Relaxed structures from a DFT study of a recoiling Si atom in SiGe (F-43m); bonded to 4 Ge, 144-atom cell at 0 K, 53° from pointing at a bonded neighbour, on a line that passes 1.8 Å from the Ge atom 4.2 Å ahead

They can include metastable forms, forms that only their symmetry keeps from distorting, and reference structures, such as a clean host or a free molecule. Many lattices were held, and may come from another functional. Learned potentials proposed many of the starting structures, and made any amorphous part.

A supercell after a recoil (72 Ge and 72 Si atoms), relaxed in r2SCAN:
144
Lattice="11.1062 -8.3296 -8.3296 11.1062 -8.3296 8.3296 -11.1062 -8.3296 8.3296" pbc="T T T"
Si 8.412 -8.317 -5.555
Si 11.111 -11.019 -5.458
Ge 15.381 -12.496 -4.159
Ge 7.036 -9.727 -4.174
Ge 9.784 -12.499 -4.124
Ge 12.621 -9.697 -4.138
Si 11.216 -13.87 -2.77
Si 8.413 -11.096 -2.754
Si 14.014 -11.095 -2.758
Si 5.647 -8.343 -2.784
Ge 4.344 -4.088 -1.46
Ge 4.243 -15.252 -1.395
Ge 7.031 -12.503 -1.387
Ge 12.616 -12.488 -1.386
Ge 4.26 -9.742 -1.407
Ge 9.823 -9.718 -1.385
Ge 7.047 -6.97 -1.396
Ge 2.731 -5.585 -0.051
Si 0.105 -16.653 -0.005
Si 2.837 -13.861 -0.01
Si 8.434 -13.887 -0.006
Si 14.007 -13.873 -0.001
Si 5.641 -11.12 0.002
Si 11.217 -11.105 -0.002
Si 2.858 -8.393 0.019
Si 8.434 -8.339 0.002
Si 5.67 -5.586 0.017
Si 2.856 -2.73 0.012
Ge -1.647 -7.14 1.264
Ge 4.277 -18.032 1.402
Ge 1.495 -15.273 1.396
Ge 7.033 -15.271 1.376
Ge 12.604 -15.271 1.371
Ge 18.136 -15.269 1.373
Ge -1.289 -12.494 1.397
Ge 4.237 -12.495 1.386
Ge 9.823 -12.495 1.379
Ge 15.415 -12.462 1.363
Ge 1.395 -9.727 1.398
Ge 7.044 -9.73 1.374
Ge 12.61 -9.712 1.378
Si 4.293 -7 1.431
Ge -1.317 -1.366 1.367
Ge 1.346 -4.109 1.485
Si -0.026 -8.294 2.71
Si 8.409 -16.671 2.76
Si 13.944 -16.675 2.781
Si 2.897 -16.646 2.795
Si 0.1 -13.888 2.773
Si 5.643 -13.881 2.766
Si 11.209 -13.898 2.756
Si 16.751 -13.879 2.766
Si -2.695 -11.114 2.769
Si 2.839 -11.106 2.764
Si 8.433 -11.108 2.765
Si 14.008 -11.102 2.757
Si 5.667 -8.367 2.798
Si -2.655 -5.558 2.78
Si 2.87 -5.584 2.816
Ge 9.787 -15.253 4.134
Ge 15.37 -15.296 4.142
Ge 7.034 -12.485 4.136
Ge 12.582 -12.478 4.134
Ge 1.42 -6.977 4.142
Ge 7.032 -18.064 4.162
Ge 12.537 -18.069 4.169
Ge -1.287 -15.274 4.164
Ge 4.313 -15.28 4.197
Ge -4.047 -12.524 4.153
Ge 1.49 -12.509 4.171
Ge -1.292 -9.74 4.16
Ge 4.235 -9.735 4.165
Ge 9.818 -9.718 4.155
Ge -4.07 -6.932 4.154
Ge 7.041 -6.945 4.167
Si 8.425 -19.458 5.537
Si 13.945 -19.446 5.547
Si 10.955 -16.822 5.528
Si 8.394 -13.881 5.532
Si 13.95 -13.906 5.502
Si 0.1 -11.115 5.55
Si 5.65 -11.116 5.543
Si 11.204 -11.106 5.547
Si -5.38 -11.032 5.467
Si -2.665 -8.318 5.535
Si 2.845 -8.341 5.539
Si -5.461 -5.557 5.549
Si 0.103 -16.65 5.565
Si 5.754 -16.63 5.609
Si -2.677 -13.894 5.561
Si 2.9 -13.891 5.557
Si 8.428 -8.34 5.554
Si 5.645 -5.574 5.558
Ge 12.406 -15.432 6.842
Ge 7.025 -20.831 6.925
Ge 12.526 -20.788 6.947
Ge 4.332 -18.038 6.949
Ge 1.508 -15.275 6.947
Ge -1.284 -12.504 6.939
Ge 4.324 -12.544 6.948
Ge 9.807 -12.499 6.911
Ge -4.048 -9.69 6.942
Ge 1.494 -9.748 6.941
Ge 7.035 -9.728 6.94
Ge 12.593 -9.701 6.907
Ge 4.244 -6.958 6.927
Ge -1.278 -6.943 6.937
Ge 7.333 -15.415 7.036
Ge 9.435 -17.936 7.098
Si 8.425 -22.205 8.323
Si 11.074 -19.362 8.283
Si 2.913 -16.663 8.324
Si 5.777 -13.969 8.285
Si 0.106 -13.893 8.326
Si -2.679 -11.112 8.316
Si 2.906 -11.139 8.319
Si 8.42 -11.126 8.328
Si -5.468 -8.315 8.314
Si 0.107 -8.342 8.32
Si 5.638 -8.34 8.326
Si 5.759 -19.372 8.361
Si 11.008 -13.99 8.384
Ge 7.337 -17.938 9.575
Ge -1.285 -15.28 9.711
Ge 4.331 -15.282 9.694
Ge -4.059 -12.496 9.724
Ge 1.508 -12.515 9.706
Ge 7.041 -12.514 9.729
Ge -1.292 -9.722 9.707
Ge 4.25 -9.729 9.726
Si 5.775 -16.688 11.009
Si 0.109 -16.662 11.1
Si -2.674 -13.9 11.099
Si 2.912 -13.902 11.084
Si -5.455 -11.111 11.1
Si 0.093 -11.135 11.08
Si 5.647 -11.114 11.098
Ge 4.307 -18.009 12.419
Ge 1.501 -15.269 12.479
Ge -1.294 -12.51 12.479
Ge 4.258 -12.495 12.494
Si 2.904 -16.654 13.85
Si 0.098 -13.888 13.869
Ge -1.292 -15.271 15.266

A supercell after a recoil (72 Ge and 72 Si atoms), relaxed in r2SCAN:
144
Lattice="11.1062 -8.3296 -8.3296 11.1062 -8.3296 8.3296 -11.1062 -8.3296 8.3296" pbc="T T T"
Ge 9.818 -9.694 -6.95
Si 8.418 -8.311 -5.568
Si 11.194 -11.074 -5.548
Ge 9.805 -12.465 -4.164
Ge 7.003 -9.71 -4.165
Ge 12.598 -9.703 -4.154
Ge 15.357 -12.467 -4.14
Si 8.413 -11.087 -2.775
Si 13.983 -11.09 -2.765
Si 5.727 -8.193 -2.716
Ge 4.888 -10.744 -2.393
Ge 7.014 -12.504 -1.413
Ge 12.583 -12.492 -1.394
Ge 9.81 -9.71 -1.381
Ge 7.121 -6.825 -1.358
Ge 4.253 -4.151 -1.392
Si 4.702 -9.066 -0.745
Si 0.131 -16.652 -0.003
Si 5.651 -16.652 -0.002
Si 11.195 -16.652 0.004
Si 16.706 -16.653 0.002
Si 2.884 -13.88 -0.009
Si 8.418 -13.892 0.009
Si 13.968 -13.88 -0.001
Si 0.046 -11.118 -0.011
Si 11.189 -11.116 0.001
Si 8.443 -8.303 0.006
Si 0.039 -5.516 0.016
Si 5.633 -5.524 0.021
Si 2.879 -2.762 0.007
Si 5.723 -11.064 0.116
Si 2.756 -8.215 0.112
Ge -1.524 -6.921 1.19
Ge 4.273 -18.041 1.401
Ge 15.314 -18.039 1.406
Ge 1.529 -15.274 1.408
Ge 7.034 -15.271 1.4
Ge 12.584 -15.266 1.408
Ge 18.119 -15.272 1.378
Ge -1.275 -12.538 1.402
Ge 4.233 -12.462 1.4
Ge 9.809 -12.504 1.401
Ge 15.375 -12.501 1.391
Ge 1.41 -9.726 1.395
Ge 12.59 -9.726 1.37
Ge 1.458 -4.131 1.393
Ge 7.106 -9.671 1.467
Ge 4.209 -6.853 1.459
Si -2.676 -11.121 2.735
Si -0.055 -8.295 2.655
Si 5.651 -19.416 2.803
Si 2.92 -16.655 2.818
Si 8.42 -16.655 2.797
Si 13.923 -16.667 2.835
Si 0.12 -13.904 2.782
Si 5.65 -13.867 2.783
Si 11.198 -13.885 2.798
Si 16.738 -13.902 2.791
Si 2.838 -11.081 2.785
Si 8.463 -11.115 2.827
Si 13.99 -11.1 2.759
Si 5.623 -8.3 2.781
Si -2.687 -5.517 2.753
Si 2.826 -5.483 2.824
Ge -4.078 -12.489 4.144
Ge -1.312 -9.715 4.132
Ge -4.06 -6.949 4.112
Ge 1.392 -6.932 4.1
Ge 7.052 -18.046 4.203
Ge 12.455 -18.036 4.211
Ge -1.29 -15.267 4.16
Ge 4.331 -15.269 4.232
Ge 9.799 -15.265 4.201
Ge 15.327 -15.267 4.207
Ge 1.486 -12.495 4.172
Ge 7.024 -12.478 4.18
Ge 12.59 -12.473 4.163
Ge 4.237 -9.697 4.161
Ge 9.829 -9.71 4.187
Ge 7.026 -6.94 4.167
Si 13.773 -19.663 5.349
Si -2.629 -13.812 5.525
Si -5.46 -11.099 5.53
Si 0.104 -11.073 5.535
Si -2.689 -8.328 5.533
Si 2.817 -8.308 5.512
Si -5.483 -5.573 5.488
Si 5.626 -5.566 5.546
Si 0.069 -5.546 5.546
Si 8.425 -19.455 5.582
Si 0.088 -16.655 5.555
Si 2.882 -13.883 5.561
Si 8.422 -13.858 5.582
Si 13.942 -13.868 5.571
Si 5.626 -11.089 5.552
Si 11.227 -11.075 5.562
Si 8.405 -8.34 5.559
Si 11.044 -16.682 5.705
Si 5.775 -16.636 5.674
Ge 7.019 -20.86 6.92
Ge 12.523 -20.887 6.948
Ge 4.297 -18.062 6.933
Ge 1.482 -15.27 6.935
Ge 4.26 -12.488 6.939
Ge -1.275 -12.446 6.929
Ge 9.819 -12.443 6.929
Ge -4.079 -9.71 6.926
Ge 1.478 -9.698 6.93
Ge 12.638 -9.7 6.924
Ge -6.836 -6.94 6.92
Ge -1.304 -6.944 6.94
Ge 4.22 -6.938 6.918
Ge 12.515 -15.236 6.951
Ge 7.004 -9.709 6.951
Ge 7.247 -15.264 7.137
Ge 9.556 -18.049 7.175
Si 8.417 -22.222 8.327
Si 5.683 -19.453 8.321
Si 2.876 -16.698 8.282
Si 0.083 -13.87 8.307
Si 5.677 -13.873 8.315
Si -2.697 -11.094 8.319
Si 2.857 -11.1 8.32
Si 8.414 -11.083 8.33
Ge 7.276 -18.056 9.475
Ge 4.302 -15.345 9.624
Ge -1.283 -15.254 9.721
Ge -4.075 -12.472 9.733
Ge 1.467 -12.497 9.691
Ge 7.01 -12.46 9.722
Ge -1.317 -9.709 9.707
Si 5.791 -16.692 10.942
Si 2.825 -14.026 10.951
Si 0.088 -16.674 11.093
Si -2.692 -13.88 11.109
Si 0.059 -11.111 11.091
Si 5.592 -11.113 11.097
Ge 4.162 -12.664 12.308
Ge 4.338 -18.037 12.402
Ge 1.481 -15.305 12.469
Ge -1.297 -12.507 12.499
Si 2.925 -16.66 13.828
Si 0.069 -13.934 13.868
Ge -1.308 -15.299 15.277
